Relaxed structures from a DFT study of these cases:
- the reaction Co* + Cl* + H2(g) → CoH* + HCl(g) at a top Co atom (originally bonded to 5 Cl) on CoCl2(10-14)
- the reaction CoH* + Cl* → Co vacancy + CoHCl(g) at a top Co atom (originally bonded to 5 Cl) on CoCl2(10-14)
- the reaction Co* + 2 Cl* → Co vacancy + CoCl2(g) at a top Co atom (originally bonded to 5 Cl) on CoCl2(10-14)
- the reaction Co* + 2 Cl* + H2(g) → Co vacancy + CoHCl(g) + HCl(g) at a top Co atom (originally bonded to 5 Cl) on CoCl2(10-14)
- the etch reaction CoCl2(s) + H2(g) → CoHCl(g) + HCl(g) of bulk CoCl2 (R-3m)
- a top Co atom (originally bonded to 5 Cl) carrying 1 H (the surface has 1 Cl fewer) on CoCl2(10-14)

They can include metastable forms and reference structures, such as a clean host or a free molecule. Learned potentials proposed many of the starting structures, and made any amorphous part.

A slab (47 Cl, 24 Co and 1 H atoms, net moment 72 μB), relaxed in r2SCAN+rVV10 with the first 18 atoms held:
72
Lattice="12.6963 0 0 4.9352 11.6979 0 0 0 27.5" pbc="T T F"
Cl 12.586 0.162 6.004
Cl 2.826 2.115 6
Cl 5.766 4.064 6.002
Cl 8.706 6.013 6.003
Cl 11.646 7.96 6.004
Cl 14.584 9.909 6.005
Cl 7.898 0.851 6.411
Cl 10.836 2.801 6.411
Cl 13.774 4.753 6.413
Cl 4.016 6.702 6.414
Cl 6.955 8.65 6.414
Cl 9.894 10.598 6.411
Co 10.335 0.365 6.519
Co 13.272 2.317 6.518
Co 3.514 4.268 6.518
Co 6.454 6.216 6.52
Co 9.395 8.165 6.52
Co 12.332 10.114 6.519
Co 7.787 1.018 8.821
Co 10.724 2.966 8.824
Co 13.665 4.913 8.83
Co 3.914 6.85 8.83
Co 6.859 8.802 8.824
Co 9.792 10.758 8.828
Cl 10.19 0.581 8.852
Cl 5.405 1.411 8.882
Cl 13.129 2.528 8.853
Cl 8.344 3.368 8.878
Cl 3.375 4.474 8.856
Cl 11.287 5.316 8.89
Cl 6.32 6.419 8.856
Cl 14.237 7.26 8.916
Cl 9.259 8.373 8.857
Cl 4.481 9.194 8.875
Cl 12.193 10.328 8.855
Cl 7.411 11.151 8.888
Cl 7.724 1.107 11.266
Co 5.338 1.509 11.334
Cl 2.93 1.933 11.293
Cl 10.657 3.045 11.266
Co 8.276 3.458 11.332
Cl 5.874 3.892 11.307
Cl 13.602 4.983 11.275
Co 11.22 5.4 11.345
Cl 8.817 5.843 11.312
Cl 3.865 6.943 11.291
Cl 11.776 7.793 11.313
Cl 6.797 8.889 11.282
Co 4.424 9.279 11.315
Cl 14.737 9.74 11.295
Cl 9.728 10.851 11.28
Co 7.352 11.242 11.344
Cl 4.937 11.653 11.259
Co 14.177 7.32 11.389
Co 14.838 10.344 13.533
Co 12.379 0.179 13.557
Co 2.741 2.133 13.625
Co 5.772 4.099 13.648
Co 8.795 6.107 13.647
Co 11.821 8.144 13.627
Cl 5.22 1.654 13.732
Cl 8.18 3.583 13.735
Cl 11.118 5.519 13.735
Cl 7.191 11.429 13.738
H 10.643 0.18 13.786
Cl 14.057 7.443 13.761
Cl 4.328 9.434 13.794
Cl 13.133 2.302 14.084
Cl 3.497 4.273 14.15
Cl 12.622 10.319 14.13
Cl 6.536 6.258 14.172
Cl 9.579 8.263 14.185

A slab (47 Cl, 24 Co and 1 H atoms, net moment 72 μB), relaxed in r2SCAN+rVV10 with the first 18 atoms held:
72
Lattice="12.6963 0 0 4.9352 11.6979 0 0 0 27.5" pbc="T T F"
Cl 12.586 0.162 6.004
Cl 2.826 2.115 6
Cl 5.766 4.064 6.002
Cl 8.706 6.013 6.003
Cl 11.646 7.96 6.004
Cl 14.584 9.909 6.005
Cl 7.898 0.851 6.411
Cl 10.836 2.801 6.411
Cl 13.774 4.753 6.413
Cl 4.016 6.702 6.414
Cl 6.955 8.65 6.414
Cl 9.894 10.598 6.411
Co 10.335 0.365 6.519
Co 13.272 2.317 6.518
Co 3.514 4.268 6.518
Co 6.454 6.216 6.52
Co 9.395 8.165 6.52
Co 12.332 10.114 6.519
Co 7.786 1.019 8.821
Co 10.73 2.956 8.83
Co 13.674 4.897 8.826
Co 3.919 6.854 8.829
Co 6.85 8.81 8.832
Co 9.786 10.768 8.823
Cl 10.192 0.578 8.856
Cl 5.403 1.419 8.878
Cl 13.133 2.521 8.856
Cl 8.351 3.366 8.884
Cl 3.381 4.469 8.856
Cl 11.293 5.305 8.884
Cl 6.319 6.427 8.857
Cl 14.238 7.242 8.878
Cl 9.254 8.382 8.855
Cl 4.468 9.2 8.912
Cl 12.19 10.332 8.852
Cl 7.401 11.158 8.892
Cl 7.725 1.113 11.266
Co 5.343 1.522 11.33
Cl 2.936 1.943 11.31
Cl 10.669 3.056 11.28
Co 8.288 3.465 11.336
Cl 5.883 3.902 11.306
Cl 13.611 4.987 11.28
Co 11.228 5.402 11.336
Cl 8.829 5.853 11.293
Cl 3.858 6.937 11.289
Co 14.185 7.324 11.321
Cl 11.794 7.782 11.258
Cl 6.803 8.9 11.278
Cl 14.683 9.701 11.294
Cl 9.739 10.862 11.267
Co 7.352 11.251 11.35
Cl 4.928 11.676 11.311
Co 4.425 9.283 11.383
Co 14.106 9.841 13.54
Co 12.349 0.08 13.625
Co 2.705 2.079 13.643
Co 5.729 4.082 13.644
Co 8.723 6.105 13.626
Co 11.715 8.161 13.558
Cl 5.263 1.66 13.732
Cl 8.198 3.634 13.732
Cl 11.125 5.615 13.731
Cl 7.269 11.398 13.733
Cl 14.078 7.469 13.79
Cl 4.351 9.439 13.758
H 12.402 9.752 13.792
Cl 10.031 0.189 14.122
Cl 9.471 8.292 14.099
Cl 13.11 2.19 14.187
Cl 3.443 4.222 14.16
Cl 6.459 6.245 14.152

A slab (47 Cl, 24 Co and 1 H atoms, net moment 72 μB), relaxed in r2SCAN+rVV10 with the first 18 atoms held:
72
Lattice="12.6963 0 0 4.9352 11.6979 0 0 0 27.5" pbc="T T F"
Cl 12.586 0.162 6.004
Cl 2.826 2.115 6
Cl 5.766 4.064 6.002
Cl 8.706 6.013 6.003
Cl 11.646 7.96 6.004
Cl 14.584 9.909 6.005
Cl 7.898 0.851 6.411
Cl 10.836 2.801 6.411
Cl 13.774 4.753 6.413
Cl 4.016 6.702 6.414
Cl 6.955 8.65 6.414
Cl 9.894 10.598 6.411
Co 10.335 0.365 6.519
Co 13.272 2.317 6.518
Co 3.514 4.268 6.518
Co 6.454 6.216 6.52
Co 9.395 8.165 6.52
Co 12.332 10.114 6.519
Co 7.785 1.019 8.821
Co 10.728 2.961 8.829
Co 13.673 4.899 8.828
Co 3.919 6.855 8.825
Co 6.851 8.809 8.83
Co 9.784 10.766 8.822
Cl 10.19 0.579 8.854
Cl 5.404 1.42 8.879
Cl 13.134 2.525 8.855
Cl 8.349 3.367 8.889
Cl 3.381 4.471 8.855
Cl 11.296 5.309 8.903
Cl 6.319 6.425 8.857
Cl 14.235 7.244 8.877
Cl 9.254 8.379 8.856
Cl 4.47 9.203 8.895
Cl 12.186 10.33 8.852
Cl 7.403 11.16 8.885
Cl 7.723 1.101 11.265
Co 5.341 1.511 11.331
Cl 2.938 1.943 11.309
Cl 10.667 3.044 11.277
Co 8.287 3.45 11.346
Cl 5.881 3.894 11.31
Cl 13.618 4.987 11.285
Cl 8.831 5.846 11.306
Cl 3.86 6.936 11.282
Co 14.187 7.318 11.32
Cl 11.801 7.785 11.29
Cl 6.792 8.903 11.281
Cl 14.69 9.699 11.269
Cl 9.725 10.855 11.266
Co 7.338 11.256 11.338
Cl 17.624 11.682 11.297
Co 11.23 5.387 11.366
Co 4.412 9.293 11.354
Co 12.451 0.156 13.626
Co 5.822 4.135 13.648
Co 8.839 6.167 13.629
Co 11.859 8.314 13.552
Co 14.312 9.897 13.559
Cl 5.25 1.641 13.73
Co 2.799 2.124 13.651
Cl 8.188 3.596 13.734
Cl 11.124 5.536 13.746
Cl 4.261 9.474 13.745
Cl 7.227 11.401 13.732
Cl 14.091 7.472 13.791
H 12.589 9.862 13.812
Cl 10.141 0.315 14.085
Cl 9.631 8.349 14.123
Cl 13.212 2.287 14.16
Cl 3.555 4.278 14.174
Cl 6.588 6.3 14.169

A slab (47 Cl, 24 Co and 1 H atoms, net moment 68 μB), relaxed in r2SCAN+rVV10 with the first 18 atoms held:
72
Lattice="12.6963 0 0 4.9352 11.6979 0 0 0 27.5" pbc="T T F"
Cl 12.586 0.162 6.004
Cl 2.826 2.115 6
Cl 5.766 4.064 6.002
Cl 8.706 6.013 6.003
Cl 11.646 7.96 6.004
Cl 14.584 9.909 6.005
Cl 7.898 0.851 6.411
Cl 10.836 2.801 6.411
Cl 13.774 4.753 6.413
Cl 4.016 6.702 6.414
Cl 6.955 8.65 6.414
Cl 9.894 10.598 6.411
Co 10.335 0.365 6.519
Co 13.272 2.317 6.518
Co 3.514 4.268 6.518
Co 6.454 6.216 6.52
Co 9.395 8.165 6.52
Co 12.332 10.114 6.519
Co 7.779 1.021 8.828
Cl 5.397 1.439 8.754
Co 10.706 2.965 8.832
Co 13.66 4.915 8.822
Co 3.913 6.859 8.818
Co 6.849 8.816 8.819
Co 9.8 10.787 8.819
Cl 10.188 0.585 8.86
Cl 13.13 2.538 8.858
Cl 8.323 3.365 8.87
Cl 3.37 4.481 8.856
Cl 11.279 5.315 8.883
Cl 6.312 6.43 8.858
Cl 14.226 7.268 8.869
Cl 9.244 8.394 8.861
Cl 4.462 9.216 8.868
Cl 12.189 10.334 8.858
Cl 7.406 11.174 8.88
Co 5.428 1.59 11.114
Cl 7.716 1.077 11.315
Cl 3.009 1.966 11.346
Cl 10.651 3.054 11.277
Co 8.202 3.422 11.3
Cl 13.604 5.024 11.281
Co 11.2 5.386 11.319
Cl 8.794 5.817 11.321
Cl 3.852 6.959 11.267
Co 14.159 7.396 11.29
Cl 11.759 7.779 11.285
Cl 6.773 8.911 11.272
Co 4.376 9.321 11.289
Cl 9.745 10.919 11.278
Co 7.379 11.249 11.3
Cl 4.968 11.692 11.297
Cl 5.789 3.904 11.385
Cl 14.705 9.744 11.379
Co 12.479 0.148 13.604
Co 2.615 1.94 13.586
Co 6.042 4.176 13.629
Co 8.751 6.11 13.629
Co 11.65 8.023 13.598
Cl 14.126 7.531 13.746
Cl 8.25 3.571 13.801
Cl 11.135 5.598 13.769
Cl 4.255 9.424 13.761
Co 14.667 9.776 13.843
Cl 7.224 11.346 13.767
Cl 10.233 0.277 14.043
Cl 12.446 10.14 14.043
Cl 9.411 8.282 14.101
Cl 13.155 2.319 14.157
Cl 6.503 6.319 14.204
Cl 4.354 2.987 14.626
H 14.713 9.698 15.265

A slab (47 Cl, 24 Co and 1 H atoms, net moment 68 μB), relaxed in r2SCAN+rVV10 with the first 18 atoms held:
72
Lattice="12.6963 0 0 4.9352 11.6979 0 0 0 27.5" pbc="T T F"
Cl 12.586 0.162 6.004
Cl 2.826 2.115 6
Cl 5.766 4.064 6.002
Cl 8.706 6.013 6.003
Cl 11.646 7.96 6.004
Cl 14.584 9.909 6.005
Cl 7.898 0.851 6.411
Cl 10.836 2.801 6.411
Cl 13.774 4.753 6.413
Cl 4.016 6.702 6.414
Cl 6.955 8.65 6.414
Cl 9.894 10.598 6.411
Co 10.335 0.365 6.519
Co 13.272 2.317 6.518
Co 3.514 4.268 6.518
Co 6.454 6.216 6.52
Co 9.395 8.165 6.52
Co 12.332 10.114 6.519
Co 7.786 1.02 8.816
Co 10.74 2.964 8.823
Cl 3.377 4.465 8.849
Co 13.683 4.934 8.837
Co 3.928 6.834 8.826
Co 6.822 8.806 8.837
Co 9.78 10.754 8.82
Cl 10.189 0.574 8.858
Cl 5.399 1.406 8.871
Cl 13.138 2.539 8.854
Cl 8.358 3.369 8.869
Cl 11.306 5.324 8.859
Cl 6.325 6.421 8.851
Cl 14.273 7.311 8.914
Cl 9.241 8.378 8.854
Cl 4.402 9.186 8.917
Cl 12.197 10.331 8.858
Cl 7.385 11.148 8.858
Cl 11.872 7.805 11.226
Cl 17.575 11.592 11.232
Cl 7.727 1.112 11.252
Co 5.343 1.484 11.32
Cl 2.924 1.903 11.282
Cl 10.69 3.073 11.26
Co 8.303 3.46 11.313
Cl 5.891 3.873 11.292
Cl 13.646 5.044 11.261
Co 11.282 5.422 11.3
Cl 8.863 5.845 11.28
Cl 3.916 6.849 11.278
Co 14.312 7.487 11.341
Cl 6.737 8.884 11.259
Co 4.231 9.215 11.346
Cl 9.7 10.839 11.257
Co 7.304 11.212 11.296
H 15.025 9.231 11.668
Co 14.723 9.698 13.338
Co 12.562 0.148 13.539
Co 11.667 7.992 13.534
Co 2.781 2.132 13.609
Co 5.752 4.091 13.623
Co 8.709 6.069 13.607
Cl 10.264 0.19 13.749
Cl 5.232 1.645 13.727
Cl 8.203 3.619 13.725
Cl 11.161 5.589 13.718
Cl 14.15 7.468 13.739
Cl 4.31 9.354 13.731
Cl 12.509 10.127 13.705
Cl 7.208 11.38 13.717
Cl 13.204 2.309 14.078
Cl 3.491 4.277 14.133
Cl 6.457 6.247 14.131
Cl 9.424 8.234 14.071

A slab (47 Cl, 24 Co and 1 H atoms, net moment 72 μB), relaxed in r2SCAN+rVV10 with the first 18 atoms held:
72
Lattice="12.6963 0 0 4.9352 11.6979 0 0 0 27.5" pbc="T T F"
Cl 12.586 0.162 6.004
Cl 2.826 2.115 6
Cl 5.766 4.064 6.002
Cl 8.706 6.013 6.003
Cl 11.646 7.96 6.004
Cl 14.584 9.909 6.005
Cl 7.898 0.851 6.411
Cl 10.836 2.801 6.411
Cl 13.774 4.753 6.413
Cl 4.016 6.702 6.414
Cl 6.955 8.65 6.414
Cl 9.894 10.598 6.411
Co 10.335 0.365 6.519
Co 13.272 2.317 6.518
Co 3.514 4.268 6.518
Co 6.454 6.216 6.52
Co 9.395 8.165 6.52
Co 12.332 10.114 6.519
Co 7.784 1.022 8.813
Co 10.741 2.961 8.823
Co 13.679 4.934 8.832
Co 3.927 6.837 8.836
Co 6.824 8.81 8.832
Co 9.783 10.75 8.823
Cl 10.189 0.572 8.859
Cl 5.401 1.404 8.871
Cl 13.139 2.538 8.853
Cl 8.357 3.367 8.867
Cl 3.377 4.469 8.851
Cl 11.304 5.322 8.864
Cl 6.321 6.422 8.852
Cl 14.267 7.305 8.918
Cl 9.243 8.375 8.854
Cl 4.41 9.189 8.918
Cl 12.199 10.329 8.858
Cl 7.391 11.15 8.862
Cl 11.851 7.802 11.244
Cl 17.586 11.609 11.244
Cl 7.731 1.107 11.253
Co 5.346 1.482 11.322
Cl 2.932 1.911 11.279
Cl 10.684 3.067 11.258
Co 8.3 3.459 11.312
Cl 5.89 3.872 11.291
Cl 13.643 5.039 11.259
Co 11.271 5.414 11.305
Cl 8.854 5.843 11.281
Cl 3.904 6.869 11.295
Cl 6.741 8.885 11.259
Cl 9.705 10.839 11.259
Co 7.314 11.218 11.303
Co 14.273 7.45 11.356
Co 4.275 9.24 11.357
H 15.018 9.254 11.569
Co 14.664 9.789 13.233
Co 12.561 0.169 13.563
Co 2.79 2.137 13.609
Co 5.753 4.085 13.626
Co 8.699 6.053 13.612
Co 11.65 7.987 13.564
Cl 5.239 1.645 13.726
Cl 8.198 3.61 13.724
Cl 11.145 5.57 13.714
Cl 14.1 7.448 13.746
Cl 4.345 9.399 13.745
Cl 7.221 11.395 13.715
Cl 10.275 0.301 13.796
Cl 12.413 10.147 13.79
Cl 13.224 2.327 14.094
Cl 3.497 4.28 14.137
Cl 6.448 6.24 14.135
Cl 9.406 8.211 14.099

A molecule (1 Cl, 1 Co and 1 H atoms, net moment 3 μB), relaxed in r2SCAN+rVV10:
3
pbc="F F F"
Co 0.226 -0.229 -0.169
H -0.169 -0.125 -1.651
Cl -0.057 0.354 1.82
